Relaxed structures from a DFT study of the fcc Ir(111) / 3.5 C atoms per nm² / fcc Ir(111) junction

They can include metastable forms and reference structures, such as a clean host or a free molecule. Learned potentials proposed many of the starting structures, and made any amorphous part.

The stack (C2Ir89), relaxed in r2SCAN under constraints:
91
Lattice="8.1564 0 0 -4.0782 7.0637 0 0 0 34" pbc="T T F"
Ir 0 1.57 6.5
Ir 2.719 1.57 6.5
Ir 5.438 1.57 6.5
Ir -1.359 3.924 6.5
Ir 1.359 3.924 6.5
Ir 4.078 3.924 6.5
Ir -2.719 6.279 6.5
Ir 0 6.279 6.5
Ir 2.719 6.279 6.5
Ir 1.359 0.785 8.72
Ir 4.078 0.785 8.72
Ir 6.797 0.785 8.72
Ir 0 3.139 8.72
Ir 2.719 3.139 8.72
Ir 5.438 3.139 8.72
Ir -1.359 5.494 8.72
Ir 1.359 5.494 8.72
Ir 4.078 5.494 8.72
Ir 0 0.004 10.922
Ir 2.72 0.001 10.913
Ir 4.07 2.347 10.92
Ir -1.356 2.353 10.922
Ir 1.357 2.353 10.918
Ir -2.708 4.716 10.904
Ir 0.001 4.71 10.913
Ir 2.708 4.706 10.92
Ir 1.355 7.061 10.921
Ir -0.008 1.565 13.144
Ir 5.438 1.571 13.148
Ir 4.131 3.955 13.064
Ir -0.013 6.272 13.133
Ir 2.72 6.279 13.148
Ir 2.737 1.618 13.205
Ir -1.358 3.923 13.154
Ir 1.41 3.917 13.205
Ir -2.72 6.281 13.154
C 2.165 2.819 14.928
Ir 4.101 0.708 15.365
Ir 1.4 0.848 15.379
Ir 6.795 0.784 15.366
Ir 0.075 3.143 15.379
Ir 5.332 3.119 15.351
Ir 4.008 5.413 15.351
Ir -1.388 5.477 15.361
Ir 1.305 5.553 15.365
C 3.24 3.44 15.803
Ir 3.994 2.343 17.524
Ir 2.667 4.642 17.524
Ir 6.763 2.337 17.577
Ir -0.033 4.691 17.581
Ir 5.414 4.695 17.584
Ir -1.391 7.044 17.581
Ir 4.046 7.043 17.577
Ir 1.339 7.052 17.596
Ir 1.275 2.306 17.664
Ir -0.046 1.542 19.817
Ir 2.697 1.551 19.804
Ir 5.402 1.551 19.809
Ir -1.395 3.904 19.799
Ir 1.333 3.914 19.804
Ir 4.046 3.905 19.804
Ir -2.754 6.257 19.799
Ir -0.027 6.262 19.803
Ir 2.686 6.256 19.809
Ir 1.329 0.763 22.033
Ir 4.047 0.765 22.035
Ir 6.77 0.767 22.026
Ir -0.032 3.121 22.033
Ir 2.686 3.119 22.029
Ir 5.405 3.123 22.031
Ir -1.389 5.475 22.03
Ir 1.329 5.474 22.035
Ir 4.049 5.471 22.031
Ir 1.326 2.333 24.229
Ir 4.045 2.333 24.229
Ir 6.764 2.333 24.229
Ir -0.033 4.688 24.229
Ir 2.686 4.688 24.229
Ir 5.405 4.688 24.229
Ir -1.392 7.042 24.229
Ir 1.326 7.042 24.229
Ir 4.045 7.042 24.229
Ir -0.033 1.548 26.449
Ir 2.686 1.548 26.449
Ir 5.405 1.548 26.449
Ir -1.392 3.903 26.449
Ir 1.326 3.903 26.449
Ir 4.045 3.903 26.449
Ir -2.752 6.257 26.449
Ir -0.033 6.257 26.449
Ir 2.686 6.257 26.449

The stack (C2Ir89), relaxed in r2SCAN under constraints:
91
Lattice="8.1564 0 0 -4.0782 7.0637 0 0 0 34" pbc="T T F"
Ir 0 1.57 6.5
Ir 2.719 1.57 6.5
Ir 5.438 1.57 6.5
Ir -1.359 3.924 6.5
Ir 1.359 3.924 6.5
Ir 4.078 3.924 6.5
Ir -2.719 6.279 6.5
Ir 0 6.279 6.5
Ir 2.719 6.279 6.5
Ir 1.359 0.785 8.72
Ir 4.078 0.785 8.72
Ir 6.797 0.785 8.72
Ir 0 3.139 8.72
Ir 2.719 3.139 8.72
Ir 5.438 3.139 8.72
Ir -1.359 5.494 8.72
Ir 1.359 5.494 8.72
Ir 4.078 5.494 8.72
Ir 1.36 2.347 10.919
Ir 6.796 2.35 10.92
Ir 4.078 2.351 10.92
Ir -0.001 4.695 10.929
Ir 2.718 4.709 10.916
Ir 5.437 4.709 10.913
Ir -1.362 7.061 10.917
Ir 1.358 7.06 10.915
Ir 4.077 7.062 10.92
Ir -1.353 3.935 13.137
Ir 1.352 3.93 13.137
Ir 4.074 3.92 13.14
Ir -0.005 6.283 13.142
Ir 0.001 1.569 13.153
Ir 2.723 1.561 13.158
Ir 5.432 1.559 13.151
Ir -2.719 6.28 13.154
Ir 2.713 6.277 13.153
Ir 2.684 3.166 15.349
Ir 5.47 3.176 15.297
Ir 1.353 0.798 15.38
Ir 6.807 0.783 15.364
Ir 4.086 0.893 15.412
Ir -0.005 3.147 15.379
Ir -1.367 5.499 15.384
Ir 1.351 5.486 15.365
Ir 4.066 5.479 15.378
C 4.163 1.472 17.346
Ir 2.732 0.065 17.628
Ir 1.353 2.348 17.588
Ir 6.797 2.339 17.61
Ir 2.704 4.644 17.573
Ir 5.372 4.591 17.567
Ir 0 4.681 17.596
Ir 1.389 7.003 17.604
Ir 4.105 7.011 17.597
C 4.771 2.557 18.102
Ir 4.061 3.791 19.741
Ir 0.011 1.5 19.824
Ir 5.452 1.515 19.835
Ir -1.342 3.896 19.834
Ir 1.36 3.87 19.8
Ir -2.715 6.222 19.812
Ir -0.007 6.227 19.833
Ir 2.733 6.21 19.819
Ir 2.66 1.504 19.886
Ir 0.003 3.089 22.048
Ir 2.732 3.093 22.044
Ir 1.368 5.442 22.048
Ir 4.081 5.431 22.047
Ir 1.357 0.725 22.066
Ir 4.097 0.738 22.053
Ir 6.814 0.72 22.07
Ir 5.448 3.085 22.059
Ir -1.354 5.441 22.05
Ir 1.367 2.299 24.251
Ir 4.086 2.299 24.251
Ir 6.805 2.299 24.251
Ir 0.008 4.653 24.251
Ir 2.727 4.653 24.251
Ir 5.446 4.653 24.251
Ir -1.351 7.008 24.251
Ir 1.367 7.008 24.251
Ir 4.086 7.008 24.251
Ir 0.008 1.514 26.471
Ir 2.727 1.514 26.471
Ir 5.446 1.514 26.471
Ir -1.351 3.868 26.471
Ir 1.367 3.868 26.471
Ir 4.086 3.868 26.471
Ir -2.711 6.223 26.471
Ir 0.008 6.223 26.471
Ir 2.727 6.223 26.471

The stack (C2Ir89), relaxed in r2SCAN under constraints:
91
Lattice="8.1564 0 0 -4.0782 7.0637 0 0 0 34" pbc="T T F"
Ir 0 1.57 6.5
Ir 2.719 1.57 6.5
Ir 5.438 1.57 6.5
Ir -1.359 3.924 6.5
Ir 1.359 3.924 6.5
Ir 4.078 3.924 6.5
Ir -2.719 6.279 6.5
Ir 0 6.279 6.5
Ir 2.719 6.279 6.5
Ir 1.359 0.785 8.72
Ir 4.078 0.785 8.72
Ir 6.797 0.785 8.72
Ir 0 3.139 8.72
Ir 2.719 3.139 8.72
Ir 5.438 3.139 8.72
Ir -1.359 5.494 8.72
Ir 1.359 5.494 8.72
Ir 4.078 5.494 8.72
Ir 0.004 0.007 10.907
Ir 2.709 0.008 10.906
Ir -1.358 2.351 10.923
Ir 1.355 2.361 10.926
Ir 4.072 2.351 10.922
Ir 0.002 4.7 10.929
Ir 2.718 4.71 10.922
Ir 5.432 4.709 10.922
Ir 1.369 7.057 10.926
Ir -0.002 1.578 13.143
Ir 2.712 1.572 13.146
Ir 5.421 1.562 13.135
Ir -1.365 3.925 13.149
Ir 4.088 3.902 13.119
Ir -2.717 6.294 13.135
Ir -0.057 6.294 13.099
Ir 1.33 3.997 13.231
Ir 2.702 6.274 13.159
C 2.047 5.198 14.905
Ir 4.113 0.675 15.348
Ir 4.092 5.467 15.344
Ir 1.383 0.774 15.367
Ir 6.802 0.772 15.397
Ir -0.038 3.119 15.387
Ir 5.428 3.11 15.368
Ir 2.665 3.187 15.39
Ir -1.372 5.433 15.353
C 1.469 6.196 15.835
Ir 0.073 6.177 17.505
Ir 0.039 1.526 17.604
Ir 2.739 1.526 17.592
Ir 5.444 1.55 17.618
Ir 1.367 3.829 17.637
Ir -1.342 3.88 17.588
Ir 4.085 3.877 17.604
Ir -2.687 6.236 17.593
Ir 2.73 6.229 17.582
Ir 1.383 2.303 19.823
Ir 4.093 2.312 19.81
Ir 6.818 2.311 19.807
Ir -2.698 4.674 19.808
Ir 0.014 4.676 19.802
Ir 2.742 4.681 19.807
Ir -4.048 7.025 19.827
Ir -1.33 7.016 19.802
Ir 1.382 7.023 19.809
Ir 4.105 0.746 22.036
Ir 6.817 0.746 22.04
Ir 1.387 0.754 22.031
Ir 0.021 3.102 22.04
Ir 2.742 3.106 22.044
Ir 5.459 3.104 22.038
Ir -1.338 5.456 22.042
Ir 1.38 5.455 22.037
Ir 4.1 5.455 22.044
Ir 0.023 1.53 24.238
Ir 2.742 1.53 24.238
Ir 5.461 1.53 24.238
Ir -1.336 3.885 24.238
Ir 1.382 3.885 24.238
Ir 4.101 3.885 24.238
Ir -2.696 6.24 24.238
Ir 0.023 6.24 24.238
Ir 2.742 6.24 24.238
Ir -1.336 2.315 26.458
Ir 1.382 2.315 26.458
Ir 4.101 2.315 26.458
Ir -2.696 4.67 26.458
Ir 0.023 4.67 26.458
Ir 2.742 4.67 26.458
Ir -4.055 7.024 26.458
Ir -1.336 7.024 26.458
Ir 1.382 7.024 26.458

The stack (C2Ir89), relaxed in r2SCAN under constraints:
91
Lattice="8.1564 0 0 -4.0782 7.0637 0 0 0 34" pbc="T T F"
Ir 0 1.57 6.5
Ir 2.719 1.57 6.5
Ir 5.438 1.57 6.5
Ir -1.359 3.924 6.5
Ir 1.359 3.924 6.5
Ir 4.078 3.924 6.5
Ir -2.719 6.279 6.5
Ir 0 6.279 6.5
Ir 2.719 6.279 6.5
Ir 1.359 0.785 8.72
Ir 4.078 0.785 8.72
Ir 6.797 0.785 8.72
Ir 0 3.139 8.72
Ir 2.719 3.139 8.72
Ir 5.438 3.139 8.72
Ir -1.359 5.494 8.72
Ir 1.359 5.494 8.72
Ir 4.078 5.494 8.72
Ir 8.154 0.001 10.925
Ir 1.352 2.361 10.928
Ir 4.072 2.356 10.911
Ir 6.796 2.353 10.926
Ir -2.703 4.709 10.907
Ir 0.005 4.705 10.919
Ir 2.708 4.709 10.927
Ir -1.351 7.049 10.908
Ir 1.359 7.062 10.926
Ir 2.718 1.511 13.077
Ir 5.425 1.575 13.147
Ir 4.129 3.953 13.076
Ir -0.002 1.56 13.157
Ir -1.349 3.916 13.169
Ir 1.464 3.865 13.209
Ir -2.696 6.265 13.156
Ir 0.01 6.271 13.169
Ir 2.726 6.285 13.156
C 2.087 3.504 15.123
Ir 1.293 0.739 15.384
Ir 6.746 0.813 15.377
Ir 3.955 0.877 15.357
Ir 0.085 3.113 15.409
Ir 5.293 3.199 15.357
Ir 1.423 5.436 15.409
Ir -1.368 5.498 15.386
Ir 4.086 5.574 15.384
C 3.289 2.808 15.644
Ir 2.651 0.025 17.609
Ir 5.366 0.038 17.596
Ir 8.071 0.046 17.614
Ir 3.91 2.448 17.557
Ir 6.726 2.395 17.597
Ir -0.05 4.736 17.62
Ir 5.378 4.752 17.609
Ir 1.245 2.358 17.69
Ir 2.656 4.802 17.69
Ir 2.668 1.601 19.833
Ir 5.367 1.608 19.838
Ir 4.024 3.949 19.833
Ir -1.423 3.957 19.831
Ir -2.781 6.313 19.832
Ir -0.062 6.315 19.833
Ir -0.08 1.602 19.852
Ir 1.301 3.956 19.852
Ir 2.647 6.329 19.852
Ir 1.299 0.817 22.067
Ir 4.017 0.816 22.068
Ir 6.743 0.813 22.061
Ir -0.064 3.173 22.074
Ir 2.661 3.17 22.068
Ir 5.378 3.172 22.068
Ir -1.422 5.527 22.065
Ir 1.296 5.527 22.073
Ir 4.018 5.525 22.068
Ir 2.654 0.033 24.267
Ir 5.373 0.033 24.267
Ir 8.092 0.033 24.267
Ir 1.295 2.387 24.267
Ir 4.014 2.387 24.267
Ir 6.732 2.387 24.267
Ir -0.065 4.742 24.267
Ir 2.654 4.742 24.267
Ir 5.373 4.742 24.267
Ir -0.065 1.602 26.487
Ir 2.654 1.602 26.487
Ir 5.373 1.602 26.487
Ir -1.424 3.957 26.487
Ir 1.295 3.957 26.487
Ir 4.014 3.957 26.487
Ir -2.783 6.312 26.487
Ir -0.065 6.312 26.487
Ir 2.654 6.312 26.487

The stack (C2Ir89), relaxed in r2SCAN under constraints:
91
Lattice="8.1564 0 0 -4.0782 7.0637 0 0 0 34" pbc="T T F"
Ir 0 1.57 6.5
Ir 2.719 1.57 6.5
Ir 5.438 1.57 6.5
Ir -1.359 3.924 6.5
Ir 1.359 3.924 6.5
Ir 4.078 3.924 6.5
Ir -2.719 6.279 6.5
Ir 0 6.279 6.5
Ir 2.719 6.279 6.5
Ir 1.359 0.785 8.72
Ir 4.078 0.785 8.72
Ir 6.797 0.785 8.72
Ir 0 3.139 8.72
Ir 2.719 3.139 8.72
Ir 5.438 3.139 8.72
Ir -1.359 5.494 8.72
Ir 1.359 5.494 8.72
Ir 4.078 5.494 8.72
Ir -0.001 0.005 10.919
Ir 2.712 0.006 10.923
Ir 5.443 0.006 10.922
Ir -1.357 2.357 10.914
Ir 1.357 2.357 10.913
Ir 4.078 2.353 10.924
Ir -0.001 4.693 10.905
Ir 2.72 4.706 10.927
Ir 5.434 4.707 10.928
Ir -0.001 1.575 13.128
Ir 4.077 3.934 13.139
Ir -0.001 6.219 13.058
Ir -2.724 6.273 13.146
Ir 2.722 6.272 13.145
Ir 2.741 1.533 13.199
Ir 5.414 1.533 13.196
Ir -1.362 3.914 13.156
Ir 1.359 3.915 13.156
C 4.079 1.375 14.853
Ir -1.353 5.603 15.349
Ir 1.35 5.601 15.349
Ir 1.284 0.803 15.395
Ir 6.872 0.803 15.395
Ir 2.758 3.049 15.397
Ir 5.391 3.043 15.397
Ir -0.001 3.155 15.375
Ir 4.077 5.482 15.383
C 4.078 0.055 15.568
Ir 0.001 6.48 17.533
Ir 0 1.664 17.622
Ir -1.359 3.998 17.593
Ir 1.358 3.998 17.592
Ir 4.077 3.973 17.613
Ir -2.725 6.347 17.614
Ir 2.723 6.346 17.614
Ir 2.676 1.664 17.661
Ir 5.48 1.664 17.662
Ir 0 0.067 19.823
Ir 2.722 0.056 19.818
Ir 5.433 0.056 19.818
Ir -1.354 2.434 19.84
Ir 1.352 2.435 19.84
Ir 4.077 2.417 19.832
Ir -2.716 4.776 19.819
Ir -0.001 4.786 19.82
Ir 2.714 4.776 19.821
Ir 0.001 3.194 22.045
Ir 1.362 0.845 22.055
Ir 4.079 0.846 22.055
Ir 6.796 0.845 22.054
Ir 2.721 3.204 22.062
Ir 5.437 3.204 22.062
Ir -1.359 5.556 22.056
Ir 1.36 5.557 22.056
Ir 4.079 5.556 22.054
Ir 0.001 1.635 24.254
Ir 2.72 1.635 24.254
Ir 5.439 1.635 24.254
Ir -1.358 3.99 24.254
Ir 1.36 3.99 24.254
Ir 4.079 3.99 24.254
Ir -2.718 6.345 24.254
Ir 0.001 6.345 24.254
Ir 2.72 6.345 24.254
Ir 0.001 0.066 26.474
Ir 2.72 0.066 26.474
Ir 5.439 0.066 26.474
Ir -1.358 2.42 26.474
Ir 1.36 2.42 26.474
Ir 4.079 2.42 26.474
Ir -2.718 4.775 26.474
Ir 0.001 4.775 26.474
Ir 2.72 4.775 26.474

The stack (C2Ir89), relaxed in r2SCAN under constraints:
91
Lattice="8.1564 0 0 -4.0782 7.0637 0 0 0 34" pbc="T T F"
Ir 0 1.57 6.5
Ir 2.719 1.57 6.5
Ir 5.438 1.57 6.5
Ir -1.359 3.924 6.5
Ir 1.359 3.924 6.5
Ir 4.078 3.924 6.5
Ir -2.719 6.279 6.5
Ir 0 6.279 6.5
Ir 2.719 6.279 6.5
Ir 1.359 0.785 8.72
Ir 4.078 0.785 8.72
Ir 6.797 0.785 8.72
Ir 0 3.139 8.72
Ir 2.719 3.139 8.72
Ir 5.438 3.139 8.72
Ir -1.359 5.494 8.72
Ir 1.359 5.494 8.72
Ir 4.078 5.494 8.72
Ir 0.004 0.002 10.924
Ir 2.712 0.003 10.925
Ir 5.439 0.001 10.917
Ir -1.349 2.352 10.909
Ir 1.361 2.357 10.919
Ir 4.073 2.35 10.932
Ir 0.009 4.694 10.911
Ir 2.724 4.706 10.932
Ir 5.437 4.708 10.926
Ir 0.002 1.577 13.138
Ir 5.479 1.58 13.129
Ir 0.017 6.238 13.064
Ir -2.725 6.268 13.139
Ir 2.801 1.513 13.176
Ir -1.348 3.912 13.15
Ir 1.373 3.918 13.171
Ir 4.095 3.918 13.154
Ir 2.718 6.291 13.151
C 3.259 1.11 15.104
Ir 1.309 5.635 15.344
Ir 1.292 0.822 15.41
Ir 6.749 0.825 15.385
Ir 2.791 3.071 15.427
Ir 5.423 3.125 15.387
Ir -0.033 3.151 15.382
Ir -1.388 5.463 15.361
Ir 4.022 5.493 15.384
C -0.156 7.023 15.665
Ir -0.031 1.632 17.62
Ir 5.442 1.647 17.637
Ir -1.379 3.968 17.63
Ir 1.336 3.984 17.597
Ir 4.063 3.965 17.619
Ir -2.758 6.324 17.63
Ir 2.695 6.343 17.612
Ir -0.034 6.428 17.593
Ir 2.665 1.653 17.705
Ir 2.693 0.039 19.839
Ir 5.405 0.044 19.83
Ir -0.028 0.051 19.834
Ir 1.323 2.419 19.85
Ir 4.055 2.405 19.846
Ir -2.739 4.759 19.838
Ir -0.023 4.761 19.842
Ir 2.693 4.765 19.829
Ir -1.382 2.41 19.853
Ir 1.335 0.83 22.069
Ir 4.052 0.833 22.07
Ir 6.771 0.827 22.067
Ir -0.026 3.175 22.06
Ir 2.694 3.19 22.074
Ir 5.41 3.188 22.076
Ir -1.383 5.54 22.074
Ir 1.336 5.543 22.069
Ir 4.053 5.541 22.068
Ir -0.025 1.619 24.269
Ir 2.694 1.619 24.269
Ir 5.412 1.619 24.269
Ir -1.385 3.974 24.269
Ir 1.334 3.974 24.269
Ir 4.053 3.974 24.269
Ir -2.744 6.328 24.269
Ir -0.025 6.328 24.269
Ir 2.694 6.328 24.269
Ir -0.025 0.05 26.488
Ir 2.694 0.05 26.488
Ir 5.412 0.05 26.488
Ir -1.385 2.404 26.488
Ir 1.334 2.404 26.488
Ir 4.053 2.404 26.488
Ir -2.744 4.759 26.488
Ir -0.025 4.759 26.488
Ir 2.694 4.759 26.488

The stack (C2Ir89), relaxed in r2SCAN under constraints:
91
Lattice="8.1564 0 0 -4.0782 7.0637 0 0 0 34" pbc="T T F"
Ir 0 1.57 6.5
Ir 2.719 1.57 6.5
Ir 5.438 1.57 6.5
Ir -1.359 3.924 6.5
Ir 1.359 3.924 6.5
Ir 4.078 3.924 6.5
Ir -2.719 6.279 6.5
Ir 0 6.279 6.5
Ir 2.719 6.279 6.5
Ir 1.359 0.785 8.72
Ir 4.078 0.785 8.72
Ir 6.797 0.785 8.72
Ir 0 3.139 8.72
Ir 2.719 3.139 8.72
Ir 5.438 3.139 8.72
Ir -1.359 5.494 8.72
Ir 1.359 5.494 8.72
Ir 4.078 5.494 8.72
Ir 0.007 0.009 10.897
Ir 2.72 0.004 10.911
Ir 1.356 2.356 10.91
Ir 4.075 2.35 10.91
Ir 6.79 2.353 10.916
Ir -0.002 4.713 10.916
Ir 2.712 4.699 10.896
Ir 5.435 4.709 10.905
Ir 1.361 7.061 10.915
Ir -0.013 1.573 13.149
Ir 2.7 1.58 13.138
Ir -1.388 3.94 13.13
Ir 1.351 3.934 13.15
Ir 2.758 6.256 13.056
Ir 5.442 1.533 13.23
Ir 4.065 3.927 13.164
Ir -2.729 6.288 13.165
Ir 0.032 6.29 13.227
C 4.865 0.33 14.937
Ir 8.038 0.028 15.348
Ir 2.637 4.798 15.347
Ir 2.78 0.007 15.397
Ir 4.102 2.301 15.398
Ir -1.35 2.438 15.371
Ir 1.344 2.364 15.375
Ir -0.068 4.661 15.372
Ir 5.396 4.734 15.374
C 1.871 6.769 15.803
Ir 6.703 0.806 17.512
Ir 1.295 5.566 17.512
Ir 1.309 0.806 17.578
Ir -0.028 3.157 17.608
Ir 2.675 3.172 17.58
Ir 5.387 3.164 17.591
Ir -1.405 5.524 17.59
Ir 4.037 5.518 17.596
Ir 3.979 0.842 17.682
Ir 2.652 0.021 19.838
Ir 5.379 0.034 19.818
Ir 8.096 0.03 19.822
Ir 1.305 2.386 19.83
Ir 4.027 2.401 19.839
Ir 6.741 2.382 19.816
Ir -0.05 4.744 19.816
Ir 2.663 4.747 19.823
Ir 5.384 4.74 19.824
Ir -0.058 1.603 22.038
Ir 2.661 1.602 22.045
Ir 5.381 1.602 22.041
Ir -1.416 3.957 22.045
Ir 1.3 3.956 22.038
Ir 4.018 3.96 22.042
Ir -2.781 6.311 22.043
Ir -0.057 6.31 22.04
Ir 2.659 6.313 22.039
Ir 1.299 0.817 24.243
Ir 4.018 0.817 24.243
Ir 6.737 0.817 24.243
Ir -0.06 3.172 24.243
Ir 2.659 3.172 24.243
Ir 5.378 3.172 24.243
Ir -1.419 5.526 24.243
Ir 1.299 5.526 24.243
Ir 4.018 5.526 24.243
Ir 2.659 0.032 26.463
Ir 5.378 0.032 26.463
Ir 8.097 0.032 26.463
Ir 1.299 2.387 26.463
Ir 4.018 2.387 26.463
Ir 6.737 2.387 26.463
Ir -0.06 4.741 26.463
Ir 2.659 4.741 26.463
Ir 5.378 4.741 26.463

The stack (C2Ir89), relaxed in r2SCAN under constraints:
91
Lattice="8.1564 0 0 -4.0782 7.0637 0 0 0 34" pbc="T T F"
Ir 0 1.57 6.5
Ir 2.719 1.57 6.5
Ir 5.438 1.57 6.5
Ir -1.359 3.924 6.5
Ir 1.359 3.924 6.5
Ir 4.078 3.924 6.5
Ir -2.719 6.279 6.5
Ir 0 6.279 6.5
Ir 2.719 6.279 6.5
Ir 1.359 0.785 8.72
Ir 4.078 0.785 8.72
Ir 6.797 0.785 8.72
Ir 0 3.139 8.72
Ir 2.719 3.139 8.72
Ir 5.438 3.139 8.72
Ir -1.359 5.494 8.72
Ir 1.359 5.494 8.72
Ir 4.078 5.494 8.72
Ir 0.001 0 10.92
Ir -1.356 2.356 10.919
Ir 1.359 2.363 10.932
Ir 4.076 2.356 10.916
Ir -2.711 4.704 10.91
Ir 0.009 4.705 10.914
Ir 2.712 4.706 10.931
Ir -1.35 7.06 10.91
Ir 1.36 7.061 10.92
Ir 2.736 1.53 13.131
Ir 0.007 1.557 13.15
Ir -1.357 3.924 13.143
Ir 4.12 3.929 13.131
Ir -2.71 6.274 13.141
Ir 0.002 6.274 13.143
Ir 2.734 6.281 13.149
Ir 5.426 1.576 13.164
Ir 1.465 3.864 13.221
C 1.881 3.62 15.18
Ir 1.342 0.754 15.345
Ir 4.028 0.83 15.334
Ir 5.37 3.16 15.334
Ir -1.392 5.512 15.348
Ir 4.096 5.523 15.345
Ir 6.763 0.804 15.371
Ir -0.059 3.12 15.371
Ir 1.348 5.554 15.37
C 2.574 3.22 16.362
Ir 4.01 2.394 17.497
Ir 2.679 0.011 17.576
Ir 5.381 0.041 17.595
Ir 8.108 0.026 17.599
Ir 1.252 2.34 17.616
Ir 6.731 2.385 17.594
Ir -0.061 4.745 17.62
Ir 5.408 4.738 17.576
Ir 2.677 4.806 17.616
Ir 1.315 0.809 19.844
Ir 4.021 0.825 19.82
Ir 6.741 0.817 19.839
Ir -0.057 3.177 19.84
Ir 5.372 3.169 19.82
Ir -1.417 5.526 19.838
Ir 1.297 5.523 19.84
Ir 4.034 5.519 19.844
Ir 2.664 3.171 19.865
Ir 5.382 1.602 22.05
Ir -0.055 1.6 22.05
Ir 2.664 1.599 22.052
Ir -1.418 3.954 22.055
Ir 1.302 3.957 22.055
Ir 4.025 3.956 22.053
Ir -2.771 6.309 22.06
Ir -0.054 6.314 22.054
Ir 2.665 6.311 22.051
Ir 2.665 0.032 24.255
Ir 5.384 0.032 24.255
Ir 8.103 0.032 24.255
Ir 1.306 2.387 24.255
Ir 4.024 2.387 24.255
Ir 6.743 2.387 24.255
Ir -0.054 4.741 24.255
Ir 2.665 4.741 24.255
Ir 5.384 4.741 24.255
Ir 1.306 0.817 26.475
Ir 4.024 0.817 26.475
Ir 6.743 0.817 26.475
Ir -0.054 3.172 26.475
Ir 2.665 3.172 26.475
Ir 5.384 3.172 26.475
Ir -1.413 5.526 26.475
Ir 1.306 5.526 26.475
Ir 4.024 5.526 26.475

The stack (C2Ir89), relaxed in r2SCAN under constraints:
91
Lattice="8.1564 0 0 -4.0782 7.0637 0 0 0 34" pbc="T T F"
Ir 0 1.57 6.5
Ir 2.719 1.57 6.5
Ir 5.438 1.57 6.5
Ir -1.359 3.924 6.5
Ir 1.359 3.924 6.5
Ir 4.078 3.924 6.5
Ir -2.719 6.279 6.5
Ir 0 6.279 6.5
Ir 2.719 6.279 6.5
Ir 1.359 0.785 8.72
Ir 4.078 0.785 8.72
Ir 6.797 0.785 8.72
Ir 0 3.139 8.72
Ir 2.719 3.139 8.72
Ir 5.438 3.139 8.72
Ir -1.359 5.494 8.72
Ir 1.359 5.494 8.72
Ir 4.078 5.494 8.72
Ir 1.36 2.353 10.917
Ir 4.078 2.356 10.92
Ir 6.795 2.353 10.916
Ir 0 4.702 10.905
Ir 2.721 4.709 10.924
Ir 5.435 4.709 10.923
Ir -1.361 7.062 10.918
Ir 1.36 7.063 10.918
Ir 4.077 7.062 10.919
Ir 0 1.575 13.147
Ir 2.718 1.563 13.131
Ir 5.439 1.562 13.132
Ir -1.355 3.923 13.136
Ir 1.355 3.923 13.137
Ir 0 6.265 13.132
Ir 4.078 3.922 13.165
Ir -2.719 6.273 13.154
Ir 2.718 6.274 13.154
Ir 4.079 0.76 15.335
Ir 1.321 0.773 15.353
Ir 6.838 0.774 15.354
Ir 0.001 3.148 15.369
Ir 2.727 3.138 15.397
Ir 5.431 3.138 15.398
Ir -1.36 5.467 15.367
Ir 1.361 5.465 15.368
Ir 4.078 5.5 15.408
C 3.367 1.957 17.055
C 4.79 1.957 17.055
Ir 0 0.024 17.608
Ir 2.716 0.05 17.6
Ir 5.441 0.048 17.601
Ir 1.438 2.413 17.641
Ir 6.719 2.412 17.64
Ir 0.001 4.72 17.61
Ir -2.74 4.757 17.629
Ir 2.742 4.757 17.629
Ir 0.003 1.624 19.805
Ir -1.38 3.971 19.828
Ir 1.383 3.972 19.829
Ir 4.079 3.964 19.837
Ir -2.718 6.33 19.816
Ir 0.002 6.339 19.833
Ir 2.722 6.33 19.817
Ir 2.733 1.619 19.88
Ir 5.427 1.62 19.88
Ir 1.359 0.829 22.068
Ir 4.08 0.827 22.064
Ir 6.804 0.829 22.068
Ir 0.002 3.184 22.058
Ir 2.721 3.184 22.062
Ir 5.442 3.185 22.06
Ir -1.358 5.537 22.054
Ir 1.364 5.538 22.054
Ir 4.08 5.542 22.065
Ir 0.002 0.043 24.259
Ir 2.721 0.043 24.259
Ir 5.44 0.043 24.259
Ir -1.357 2.398 24.259
Ir 1.362 2.398 24.259
Ir 4.081 2.398 24.259
Ir -2.716 4.752 24.259
Ir 0.002 4.752 24.259
Ir 2.721 4.752 24.259
Ir 0.002 1.613 26.479
Ir 2.721 1.613 26.479
Ir 5.44 1.613 26.479
Ir -1.357 3.967 26.479
Ir 1.362 3.967 26.479
Ir 4.081 3.967 26.479
Ir -2.716 6.322 26.479
Ir 0.002 6.322 26.479
Ir 2.721 6.322 26.479
